Relaxed structures: GaSb/Zn0.1875Cd0.8125Se on GaSb(110)

Each layer is strained to the substrate's lattice, and an alloy is one quasirandom cell.

A superlattice of the two layers (Cd26Ga32Sb32Se32Zn6), relaxed in r2SCAN:
128
Lattice="8.6394 0 0 0 12.218 0 0 0 34.1063" pbc="T T T"
Ga 0 0.106 1.137
Sb 2.159 4.72 1.137
Sb 6.48 4.72 1.137
Ga 0 6.217 1.144
Ga 4.32 6.216 1.136
Sb 2.162 10.831 1.143
Sb 6.477 10.831 1.143
Ga 4.32 0.11 1.159
Sb 0 1.724 3.244
Sb 0 7.833 3.248
Sb 4.32 7.832 3.245
Sb 4.32 1.729 3.254
Ga 2.158 3.255 3.313
Ga 6.481 3.255 3.313
Ga 2.159 9.359 3.314
Ga 6.48 9.359 3.314
Ga 0 0.189 5.409
Ga 4.32 0.189 5.409
Ga 0 6.298 5.408
Ga 4.32 6.299 5.41
Sb 2.159 4.773 5.465
Sb 6.48 4.773 5.465
Sb 2.16 10.88 5.466
Sb 6.479 10.88 5.466
Sb 0 1.716 7.579
Sb 4.32 1.721 7.57
Ga 2.158 3.245 7.618
Ga 6.481 3.245 7.618
Sb 0 7.824 7.575
Sb 4.32 7.823 7.581
Ga 2.159 9.349 7.619
Ga 6.48 9.349 7.619
Ga 0 0.189 9.742
Ga 4.32 0.188 9.72
Ga 0 6.301 9.736
Ga 4.32 6.299 9.746
Sb 2.159 4.772 9.773
Sb 6.48 4.772 9.773
Sb 2.161 10.882 9.77
Sb 6.478 10.882 9.77
Sb 0 1.711 11.908
Sb 4.32 1.704 11.879
Ga 2.164 3.234 11.928
Ga 6.476 3.234 11.928
Sb 0 7.842 11.886
Sb 4.32 7.826 11.908
Ga 2.165 9.361 11.936
Ga 6.475 9.361 11.936
Ga 0 6.311 14.028
Ga 0 0.207 14.084
Ga 4.32 0.206 14.051
Sb 2.155 4.783 14.072
Sb 6.485 4.783 14.072
Ga 4.32 6.316 14.079
Sb 2.159 10.882 14.105
Sb 6.481 10.882 14.105
Sb 4.32 1.735 16.192
Ga 2.136 3.21 16.198
Ga 6.504 3.21 16.198
Sb 0 7.708 16.25
Ga 2.136 9.254 16.2
Ga 6.504 9.254 16.2
Sb 0 1.648 16.295
Sb 4.32 7.755 16.29
Se 2.16 4.638 18.246
Se 6.48 4.638 18.246
Zn 0 6.016 18.246
Cd 4.32 12.107 18.236
Zn 4.32 6.027 18.257
Se 2.045 10.645 18.26
Se 6.595 10.645 18.26
Zn 0 12.125 18.261
Se 0 1.278 20.318
Cd 2.137 2.873 20.278
Cd 6.503 2.873 20.278
Se 0 7.351 20.318
Se 4.32 7.38 20.324
Cd 2.144 8.915 20.303
Cd 6.496 8.915 20.303
Se 4.32 1.376 20.428
Se 2.152 4.368 22.469
Se 6.487 4.368 22.469
Cd 0 5.893 22.533
Cd 4.32 5.895 22.535
Se 2.16 10.451 22.472
Se 6.479 10.451 22.472
Cd 0 12.009 22.532
Cd 4.32 12.003 22.542
Cd 2.142 8.932 24.646
Cd 6.497 8.932 24.646
Se 0 1.289 24.733
Se 4.32 1.382 24.651
Cd 2.135 2.888 24.662
Cd 6.504 2.888 24.662
Se 0 7.363 24.73
Se 4.32 7.396 24.731
Se 2.16 4.615 26.691
Se 6.479 4.615 26.691
Zn 0 5.918 26.722
Zn 4.32 5.931 26.713
Se 2.041 10.619 26.694
Se 6.598 10.62 26.694
Zn 0 12.037 26.715
Cd 4.319 12.007 26.759
Se 0 1.29 28.693
Cd 2.134 2.888 28.712
Cd 6.505 2.888 28.712
Se 0 7.338 28.729
Se 4.32 7.381 28.703
Cd 2.138 8.911 28.719
Cd 6.501 8.911 28.719
Se 4.32 1.387 28.86
Se 2.156 4.362 30.91
Se 6.483 4.362 30.91
Cd 4.32 5.883 30.912
Se 2.159 10.451 30.876
Se 6.48 10.451 30.876
Cd 0 11.988 30.891
Cd 0 5.88 30.955
Cd 4.32 11.98 30.959
Se 0 1.333 33.082
Se 4.32 1.344 33.12
Cd 2.156 2.929 33.144
Cd 6.483 2.929 33.144
Se 0 7.471 33.109
Se 4.32 7.458 33.09
Cd 2.164 9.056 33.14
Cd 6.475 9.056 33.14
